Relaxed structures: P63/mmc Ta2AlC(0001) on I-4 ZnGa2Se4(100)

14 cells of Ta2AlC(0001) on 2 of ZnGa2Se4(100), with [1-100] along [010]; the film is strained by +4.1% and +1.3% in the plane and −2.0% along its normal. The learned potential PET-MAD placed the film on the substrate, for up to three pairs of terminations. DFT then relaxed up to 6 Å on each side of the interface, with the rest of the substrate held and the rest of the film rigid, and the same atoms of each slab alone.

The interface (28 Al, 28 C, 28 Ga, 56 Se, 56 Ta and 14 Zn atoms), relaxed in r2SCAN+rVV10:
210
Lattice="5.5327 0 0 0 21.7525 0 0 0 46.08" pbc="T T F"
Se 1.448 1.269 6.893
Se 1.448 12.146 6.893
Se 4.108 4.161 6.995
Se 4.108 15.038 6.995
Ga 2.735 2.649 8.242
Ga 2.735 13.525 8.242
Zn 0.331 0.429 8.731
Zn 0.331 11.305 8.731
Ga 5.198 5.013 8.822
Ga 5.198 15.889 8.822
Se 4.11 6.917 9.761
Se 1.465 9.426 9.807
Se 4.11 17.793 9.761
Se 1.465 20.302 9.807
Se 4.124 1.496 9.962
Se 1.405 3.945 9.952
Se 4.124 12.372 9.962
Se 1.405 14.821 9.952
Zn 2.758 5.484 11.274
Ga 0.014 8.172 11.275
Ga 2.786 10.86 11.257
Zn 2.758 16.36 11.274
Ga 0.014 19.049 11.275
Ga 2.786 21.737 11.257
Se 1.337 1.426 12.573
Se 4.229 4.01 12.6
Se 1.337 12.303 12.573
Se 4.229 14.886 12.6
Se 1.437 6.887 12.746
Se 4.061 9.427 12.711
Se 1.437 17.764 12.746
Se 4.061 20.303 12.711
Zn 0 0 14.041
Ga 2.766 2.719 14.041
Ga 0 5.438 14.041
Zn 0 10.876 14.041
Ga 2.766 13.595 14.041
Ga 0 16.314 14.041
Se 4.096 6.887 15.335
Se 4.096 17.764 15.335
Se 1.472 9.427 15.37
Se 1.472 20.303 15.37
Se 4.204 1.449 15.512
Se 1.295 3.989 15.478
Se 4.204 12.325 15.512
Se 1.295 14.865 15.478
Ga 2.766 0 16.807
Zn 2.766 5.438 16.807
Ga 0 8.157 16.807
Ga 2.766 10.876 16.807
Zn 2.766 16.314 16.807
Ga 0 19.034 16.807
Se 1.329 1.449 18.102
Se 4.238 3.989 18.136
Se 1.329 12.325 18.102
Se 4.238 14.865 18.136
Se 4.061 9.427 18.244
Se 4.061 20.303 18.244
Se 1.437 6.887 18.278
Se 1.437 17.764 18.278
Zn 0 0 19.573
Ga 2.766 2.719 19.573
Ga 0 5.438 19.573
Zn 0 10.876 19.573
Ga 2.766 13.595 19.573
Ga 0 16.314 19.573
Se 1.5 20.237 20.744
Se 4.079 6.91 20.867
Se 4.066 17.728 20.852
Se 4.211 1.445 21.043
Se 1.317 4.007 21.028
Se 1.404 9.431 20.962
Se 4.253 12.354 21.029
Se 1.274 14.853 21.025
Ga 0.014 19.039 22.219
Ga 2.84 21.583 22.206
Ga 2.883 10.832 22.272
Zn 2.678 5.554 22.398
Ga 5.488 8.118 22.422
Zn 2.593 16.388 22.397
Se 4.443 4.218 23.543
Se 1.335 1.148 23.595
Se 4.262 15.193 23.689
Se 4.198 20.297 23.694
Se 4.046 9.439 23.8
Se 1.741 12.187 23.893
Se 1.31 17.926 23.889
Se 1.23 6.891 24.036
Ga 3.026 2.573 24.467
Ga 3.211 13.651 25.262
Ga 4.845 17.064 25.27
Ga 4.824 5.759 25.475
Zn 2.09 10.293 25.529
Zn 1.286 21.272 25.501
Se 4.173 0.925 25.834
Se 1.925 4.247 25.897
Se 4.985 11.769 25.912
Se 1.112 15.099 25.851
Ta 3.132 5.713 27.721
Ta 0.343 7.312 27.742
Ta 3.002 15.047 27.715
Ta 3.084 21.232 27.737
Ta 0.301 1.019 27.796
Ta 3.093 2.563 27.768
Ta 0.318 4.131 27.838
Ta 3.087 8.787 27.761
Ta 0.353 10.313 27.784
Ta 3.124 11.967 27.777
Ta 0.315 13.482 27.791
Ta 0.323 16.585 27.803
Ta 3.163 18.12 27.751
Ta 0.382 19.68 27.756
C 1.253 5.7 28.928
C 4.073 7.258 28.94
C 4.02 10.357 28.931
C 1.243 11.912 28.947
C 1.296 18.143 28.935
C 4.046 19.677 28.921
C 4.027 1.01 28.996
C 1.258 2.582 28.974
C 3.985 4.149 28.96
C 1.304 8.786 28.976
C 4.022 13.492 28.961
C 1.274 15.044 29.009
C 4.019 16.584 28.959
C 1.257 21.22 28.969
Ta 2.189 1.025 30.181
Ta 4.947 2.594 30.194
Ta 2.186 4.152 30.191
Ta 4.948 5.707 30.173
Ta 2.212 7.242 30.151
Ta 4.979 8.809 30.167
Ta 2.2 10.367 30.17
Ta 4.955 11.9 30.184
Ta 2.193 13.469 30.184
Ta 4.942 15.03 30.176
Ta 2.208 16.6 30.189
Ta 4.962 18.146 30.194
Ta 2.204 19.677 30.181
Ta 4.962 21.209 30.187
Al 0.368 1.037 32.374
Al 3.134 2.591 32.374
Al 0.368 4.145 32.374
Al 3.134 5.698 32.374
Al 0.368 7.252 32.374
Al 3.134 8.806 32.374
Al 0.368 10.36 32.374
Al 3.134 11.913 32.374
Al 0.368 13.467 32.374
Al 3.134 15.021 32.374
Al 0.368 16.575 32.374
Al 3.134 18.128 32.374
Al 0.368 19.682 32.374
Al 3.134 21.236 32.374
Ta 2.202 1.037 34.565
Ta 4.968 2.591 34.565
Ta 2.202 4.144 34.565
Ta 4.968 5.698 34.565
Ta 2.202 7.252 34.565
Ta 4.968 8.806 34.565
Ta 2.202 10.359 34.565
Ta 4.968 11.913 34.565
Ta 2.202 13.467 34.565
Ta 4.968 15.021 34.565
Ta 2.202 16.574 34.565
Ta 4.968 18.128 34.565
Ta 2.202 19.682 34.565
Ta 4.968 21.236 34.565
C 4.041 1.036 35.791
C 1.275 2.59 35.791
C 4.041 4.143 35.791
C 1.275 5.697 35.791
C 4.041 7.251 35.791
C 1.275 8.805 35.791
C 4.041 10.358 35.791
C 1.275 11.912 35.791
C 4.041 13.466 35.791
C 1.275 15.02 35.791
C 4.041 16.573 35.791
C 1.275 18.127 35.791
C 4.041 19.681 35.791
C 1.275 21.235 35.791
Ta 0.349 1.036 37.008
Ta 3.115 2.59 37.008
Ta 0.349 4.143 37.008
Ta 3.115 5.697 37.008
Ta 0.349 7.251 37.008
Ta 3.115 8.805 37.008
Ta 0.349 10.358 37.008
Ta 3.115 11.912 37.008
Ta 0.349 13.466 37.008
Ta 3.115 15.02 37.008
Ta 0.349 16.573 37.008
Ta 3.115 18.127 37.008
Ta 0.349 19.681 37.008
Ta 3.115 21.235 37.008
Al 2.178 1.033 39.192
Al 4.944 2.587 39.192
Al 2.178 4.141 39.192
Al 4.944 5.694 39.192
Al 2.178 7.248 39.192
Al 4.944 8.802 39.192
Al 2.178 10.356 39.192
Al 4.944 11.909 39.192
Al 2.178 13.463 39.192
Al 4.944 15.017 39.192
Al 2.178 16.571 39.192
Al 4.944 18.124 39.192
Al 2.178 19.678 39.192
Al 4.944 21.232 39.192

The strained slab of P63/mmc Ta2AlC(0001) alone (28 Al, 28 C and 56 Ta atoms), relaxed in r2SCAN+rVV10:
112
Lattice="5.5327 0 0 0 21.7525 0 0 0 25.6" pbc="T T F"
Ta 0.315 1.04 7.107
Ta 3.081 2.593 7.107
Ta 0.315 4.147 7.107
Ta 3.081 5.701 7.107
Ta 0.315 7.255 7.107
Ta 3.081 8.808 7.107
Ta 0.315 10.362 7.107
Ta 3.081 11.916 7.107
Ta 0.315 13.47 7.107
Ta 3.081 15.023 7.107
Ta 0.315 16.577 7.107
Ta 3.081 18.131 7.107
Ta 0.315 19.684 7.107
Ta 3.081 21.238 7.107
C 4.007 1.039 8.257
C 1.24 2.593 8.257
C 4.007 4.147 8.257
C 1.24 5.701 8.257
C 4.007 7.254 8.257
C 1.24 8.808 8.257
C 4.007 10.362 8.257
C 1.24 11.916 8.257
C 4.007 13.469 8.257
C 1.24 15.023 8.257
C 4.007 16.577 8.257
C 1.24 18.131 8.257
C 4.007 19.684 8.257
C 1.24 21.238 8.257
Ta 2.166 1.039 9.494
Ta 4.932 2.593 9.494
Ta 2.166 4.147 9.494
Ta 4.932 5.7 9.494
Ta 2.166 7.254 9.494
Ta 4.932 8.808 9.494
Ta 2.166 10.362 9.494
Ta 4.932 11.915 9.494
Ta 2.166 13.469 9.494
Ta 4.932 15.023 9.494
Ta 2.166 16.577 9.494
Ta 4.932 18.131 9.494
Ta 2.166 19.684 9.494
Ta 4.932 21.238 9.494
Al 0.341 1.039 11.701
Al 3.107 2.593 11.701
Al 0.341 4.146 11.701
Al 3.107 5.7 11.701
Al 0.341 7.254 11.701
Al 3.107 8.808 11.701
Al 0.341 10.361 11.701
Al 3.107 11.915 11.701
Al 0.341 13.469 11.701
Al 3.107 15.023 11.701
Al 0.341 16.576 11.701
Al 3.107 18.13 11.701
Al 0.341 19.684 11.701
Al 3.107 21.238 11.701
Ta 2.175 1.039 13.893
Ta 4.942 2.592 13.893
Ta 2.175 4.146 13.893
Ta 4.942 5.7 13.893
Ta 2.175 7.254 13.893
Ta 4.942 8.807 13.893
Ta 2.175 10.361 13.893
Ta 4.942 11.915 13.893
Ta 2.175 13.469 13.893
Ta 4.942 15.023 13.893
Ta 2.175 16.576 13.893
Ta 4.942 18.13 13.893
Ta 2.175 19.684 13.893
Ta 4.942 21.238 13.893
C 4.014 1.038 15.119
C 1.248 2.591 15.119
C 4.014 4.145 15.119
C 1.248 5.699 15.119
C 4.014 7.253 15.119
C 1.248 8.806 15.119
C 4.014 10.36 15.119
C 1.248 11.914 15.119
C 4.014 13.468 15.119
C 1.248 15.021 15.119
C 4.014 16.575 15.119
C 1.248 18.129 15.119
C 4.014 19.683 15.119
C 1.248 21.236 15.119
Ta 0.322 1.038 16.335
Ta 3.089 2.591 16.335
Ta 0.322 4.145 16.335
Ta 3.089 5.699 16.335
Ta 0.322 7.253 16.335
Ta 3.089 8.806 16.335
Ta 0.322 10.36 16.335
Ta 3.089 11.914 16.335
Ta 0.322 13.467 16.335
Ta 3.089 15.021 16.335
Ta 0.322 16.575 16.335
Ta 3.089 18.129 16.335
Ta 0.322 19.683 16.335
Ta 3.089 21.236 16.335
Al 2.151 1.035 18.52
Al 4.918 2.589 18.52
Al 2.151 4.142 18.52
Al 4.918 5.696 18.52
Al 2.151 7.25 18.52
Al 4.918 8.804 18.52
Al 2.151 10.357 18.52
Al 4.918 11.911 18.52
Al 2.151 13.465 18.52
Al 4.918 15.019 18.52
Al 2.151 16.572 18.52
Al 4.918 18.126 18.52
Al 2.151 19.68 18.52
Al 4.918 21.234 18.52

The interface (28 Al, 28 C, 28 Ga, 56 Se, 56 Ta and 14 Zn atoms), relaxed in r2SCAN+rVV10:
210
Lattice="5.5327 0 0 0 21.7525 0 0 0 46.08" pbc="T T F"
Se 1.448 1.269 6.878
Se 1.448 12.146 6.878
Se 4.108 4.161 6.98
Se 4.108 15.038 6.98
Ga 2.735 2.649 8.227
Ga 2.735 13.525 8.227
Zn 0.331 0.429 8.716
Zn 0.331 11.305 8.716
Ga 5.198 5.013 8.807
Ga 5.198 15.889 8.807
Se 4.11 6.917 9.746
Se 4.11 17.793 9.746
Se 1.465 9.426 9.791
Se 1.465 20.302 9.791
Se 4.124 1.496 9.947
Se 1.405 3.945 9.936
Se 4.124 12.372 9.947
Se 1.405 14.821 9.936
Ga 2.786 10.86 11.242
Ga 2.786 21.737 11.242
Zn 2.758 5.484 11.259
Ga 0.014 8.172 11.26
Zn 2.758 16.36 11.259
Ga 0.014 19.049 11.26
Se 1.337 1.426 12.558
Se 4.229 4.01 12.585
Se 1.337 12.303 12.558
Se 4.229 14.886 12.585
Se 1.437 6.887 12.731
Se 4.061 9.427 12.696
Se 1.437 17.764 12.731
Se 4.061 20.303 12.696
Zn 0 0 14.025
Ga 2.766 2.719 14.025
Ga 0 5.438 14.025
Zn 0 10.876 14.025
Ga 2.766 13.595 14.025
Ga 0 16.314 14.025
Se 4.096 6.887 15.32
Se 4.096 17.764 15.32
Se 1.472 9.427 15.355
Se 1.472 20.303 15.355
Se 4.204 1.449 15.497
Se 1.295 3.989 15.463
Se 4.204 12.325 15.497
Se 1.295 14.865 15.463
Ga 2.766 0 16.792
Zn 2.766 5.438 16.792
Ga 0 8.157 16.792
Ga 2.766 10.876 16.792
Zn 2.766 16.314 16.792
Ga 0 19.034 16.792
Se 1.329 1.449 18.087
Se 4.238 3.989 18.121
Se 1.329 12.325 18.087
Se 4.238 14.865 18.121
Se 4.061 9.427 18.229
Se 4.061 20.303 18.229
Se 1.437 6.887 18.263
Se 1.437 17.764 18.263
Zn 0 0 19.558
Ga 2.766 2.719 19.558
Ga 0 5.438 19.558
Zn 0 10.876 19.558
Ga 2.766 13.595 19.558
Ga 0 16.314 19.558
Se 4.082 6.939 20.774
Se 4.103 17.788 20.802
Se 1.51 20.253 20.755
Se 1.458 9.4 20.858
Se 4.211 1.442 21.03
Se 1.313 4.016 21.006
Se 1.309 14.874 21.014
Se 4.172 12.323 21.07
Ga 0.041 19.059 22.239
Ga 2.831 21.616 22.239
Zn 2.701 5.592 22.297
Ga 5.5 8.148 22.294
Ga 2.718 10.841 22.318
Zn 2.76 16.39 22.305
Se 1.307 1.187 23.513
Se 4.358 4.269 23.495
Se 4.035 9.367 23.743
Se 4.345 15.146 23.707
Se 1.171 12.001 23.777
Se 1.449 17.894 23.756
Se 4.177 20.276 23.751
Se 1.353 6.968 23.877
Ga 2.871 2.71 24.471
Ga 2.721 13.638 24.575
Ga 5.285 5.703 25.336
Zn 0.391 21.373 25.305
Zn 0.314 9.82 25.438
Ga 5.278 17.017 25.351
Se 4.165 1.429 26.013
Se 1.437 3.82 26.032
Se 1.559 15.254 26.085
Se 3.768 12.061 26.261
Al 0.177 8.931 27.826
Al 0.223 21.076 27.808
Al 2.704 1.007 27.937
Al 5.407 2.624 27.892
Al 5.278 5.865 27.916
Al 5.47 18.019 27.921
Al 2.686 4.211 28.042
Al 2.674 7.343 27.97
Al 2.708 10.415 28.021
Al 2.651 16.582 27.989
Al 2.689 19.584 27.954
Al 5.496 11.982 28.11
Al 2.778 13.451 28.083
Al 0.049 14.969 28.055
Ta 0.854 1.044 30.015
Ta 3.661 21.217 30.031
Ta 3.604 2.617 30.083
Ta 0.822 4.205 30.096
Ta 3.6 5.767 30.106
Ta 0.868 7.304 30.084
Ta 3.697 8.833 30.087
Ta 0.921 10.376 30.132
Ta 3.69 15.041 30.099
Ta 0.901 16.573 30.13
Ta 3.668 18.122 30.114
Ta 0.887 19.652 30.109
Ta 3.692 11.907 30.223
Ta 0.925 13.475 30.154
C 4.564 1.047 31.268
C 1.773 2.608 31.275
C 4.536 4.169 31.305
C 1.782 5.731 31.322
C 4.568 7.278 31.329
C 1.841 8.821 31.335
C 1.832 18.137 31.345
C 4.577 19.69 31.307
C 1.817 21.246 31.27
C 4.622 10.359 31.365
C 1.834 11.922 31.381
C 4.614 13.492 31.368
C 1.849 15.032 31.355
C 4.597 16.579 31.35
Ta 2.723 1.045 32.503
Ta 5.49 2.597 32.509
Ta 2.717 4.158 32.531
Ta 5.486 5.719 32.536
Ta 2.751 19.709 32.535
Ta 5.506 21.254 32.513
Ta 2.73 7.264 32.551
Ta 5.516 8.808 32.562
Ta 2.763 10.355 32.578
Ta 0.012 11.919 32.587
Ta 2.768 13.492 32.579
Ta 5.527 15.041 32.572
Ta 2.758 16.598 32.566
Ta 5.516 18.151 32.555
Al 0.922 1.052 34.727
Al 3.688 2.605 34.727
Al 0.922 4.159 34.727
Al 3.688 5.713 34.727
Al 0.922 7.267 34.727
Al 3.688 8.82 34.727
Al 0.922 10.374 34.727
Al 3.688 11.928 34.727
Al 0.922 13.482 34.727
Al 3.688 15.035 34.727
Al 0.922 16.589 34.727
Al 3.688 18.143 34.727
Al 0.922 19.697 34.727
Al 3.688 21.25 34.727
Ta 2.755 1.054 36.916
Ta 5.521 2.608 36.916
Ta 2.755 4.162 36.916
Ta 5.521 5.716 36.916
Ta 2.755 7.269 36.916
Ta 5.521 8.823 36.916
Ta 2.755 10.377 36.916
Ta 5.521 11.931 36.916
Ta 2.755 13.485 36.916
Ta 5.521 15.038 36.916
Ta 2.755 16.592 36.916
Ta 5.521 18.146 36.916
Ta 2.755 19.7 36.916
Ta 5.521 21.253 36.916
C 4.592 1.054 38.107
C 1.826 2.608 38.107
C 4.592 4.162 38.107
C 1.826 5.715 38.107
C 4.592 7.269 38.107
C 1.826 8.823 38.107
C 4.592 10.377 38.107
C 1.826 11.931 38.107
C 4.592 13.484 38.107
C 1.826 15.038 38.107
C 4.592 16.592 38.107
C 1.826 18.145 38.107
C 4.592 19.699 38.107
C 1.826 21.253 38.107
Ta 0.904 1.054 39.347
Ta 3.67 2.607 39.347
Ta 0.904 4.161 39.347
Ta 3.67 5.715 39.347
Ta 0.904 7.269 39.347
Ta 3.67 8.822 39.347
Ta 0.904 10.376 39.347
Ta 3.67 11.93 39.347
Ta 0.904 13.483 39.347
Ta 3.67 15.037 39.347
Ta 0.904 16.591 39.347
Ta 3.67 18.145 39.347
Ta 0.904 19.698 39.347
Ta 3.67 21.252 39.347

The strained slab of P63/mmc Ta2AlC(0001) alone (28 Al, 28 C and 56 Ta atoms), relaxed in r2SCAN+rVV10:
112
Lattice="5.5327 0 0 0 21.7525 0 0 0 25.6" pbc="T T F"
Al 2.705 1.039 7.107
Al 5.474 2.592 7.106
Al 2.705 4.146 7.105
Al 5.473 5.701 7.106
Al 2.706 7.254 7.106
Al 5.473 8.808 7.106
Al 2.706 10.362 7.106
Al 5.473 11.916 7.106
Al 2.705 13.469 7.106
Al 5.473 15.023 7.106
Al 2.707 16.577 7.105
Al 5.473 18.13 7.106
Al 2.707 19.683 7.106
Al 5.472 21.238 7.106
Ta 0.87 1.04 9.288
Ta 3.636 2.594 9.288
Ta 0.87 4.148 9.288
Ta 3.636 5.702 9.287
Ta 0.87 7.255 9.288
Ta 3.636 8.809 9.288
Ta 0.87 10.363 9.288
Ta 3.636 11.917 9.288
Ta 0.87 13.47 9.288
Ta 3.636 15.024 9.288
Ta 0.87 16.578 9.288
Ta 3.636 18.131 9.288
Ta 0.87 19.685 9.288
Ta 3.636 21.239 9.288
C 4.57 1.04 10.505
C 1.804 2.594 10.505
C 4.57 4.148 10.505
C 1.804 5.702 10.505
C 4.57 7.255 10.505
C 1.804 8.809 10.505
C 4.57 10.363 10.505
C 1.804 11.917 10.506
C 4.57 13.47 10.505
C 1.804 15.024 10.505
C 4.571 16.578 10.505
C 1.804 18.132 10.505
C 4.571 19.685 10.505
C 1.804 21.239 10.505
Ta 2.733 1.04 11.729
Ta 5.5 2.594 11.729
Ta 2.733 4.148 11.729
Ta 5.5 5.702 11.729
Ta 2.733 7.255 11.729
Ta 5.5 8.809 11.729
Ta 2.733 10.363 11.729
Ta 5.5 11.917 11.729
Ta 2.733 13.47 11.729
Ta 5.5 15.024 11.729
Ta 2.733 16.578 11.729
Ta 5.5 18.132 11.729
Ta 2.733 19.685 11.729
Ta 5.5 21.239 11.729
Al 0.902 1.039 13.903
Al 3.669 2.592 13.903
Al 0.902 4.146 13.903
Al 3.669 5.7 13.903
Al 0.902 7.254 13.903
Al 3.669 8.807 13.903
Al 0.902 10.361 13.903
Al 3.669 11.915 13.903
Al 0.902 13.469 13.903
Al 3.669 15.022 13.903
Al 0.902 16.576 13.903
Al 3.669 18.13 13.903
Al 0.902 19.684 13.903
Al 3.669 21.237 13.903
Ta 2.736 1.041 16.092
Ta 5.502 2.595 16.092
Ta 2.736 4.149 16.092
Ta 5.502 5.703 16.092
Ta 2.736 7.256 16.092
Ta 5.502 8.81 16.092
Ta 2.736 10.364 16.092
Ta 5.502 11.918 16.092
Ta 2.736 13.471 16.092
Ta 5.502 15.025 16.092
Ta 2.736 16.579 16.092
Ta 5.502 18.133 16.092
Ta 2.736 19.686 16.092
Ta 5.502 21.24 16.092
C 4.573 1.041 17.283
C 1.806 2.595 17.283
C 4.573 4.149 17.283
C 1.806 5.702 17.283
C 4.573 7.256 17.283
C 1.806 8.81 17.283
C 4.573 10.364 17.283
C 1.806 11.917 17.283
C 4.573 13.471 17.283
C 1.806 15.025 17.283
C 4.573 16.579 17.283
C 1.806 18.132 17.283
C 4.573 19.686 17.283
C 1.806 21.24 17.283
Ta 0.884 1.04 18.523
Ta 3.65 2.594 18.523
Ta 0.884 4.148 18.523
Ta 3.65 5.702 18.523
Ta 0.884 7.255 18.523
Ta 3.65 8.809 18.523
Ta 0.884 10.363 18.523
Ta 3.65 11.917 18.523
Ta 0.884 13.47 18.523
Ta 3.65 15.024 18.523
Ta 0.884 16.578 18.523
Ta 3.65 18.132 18.523
Ta 0.884 19.685 18.523
Ta 3.65 21.239 18.523
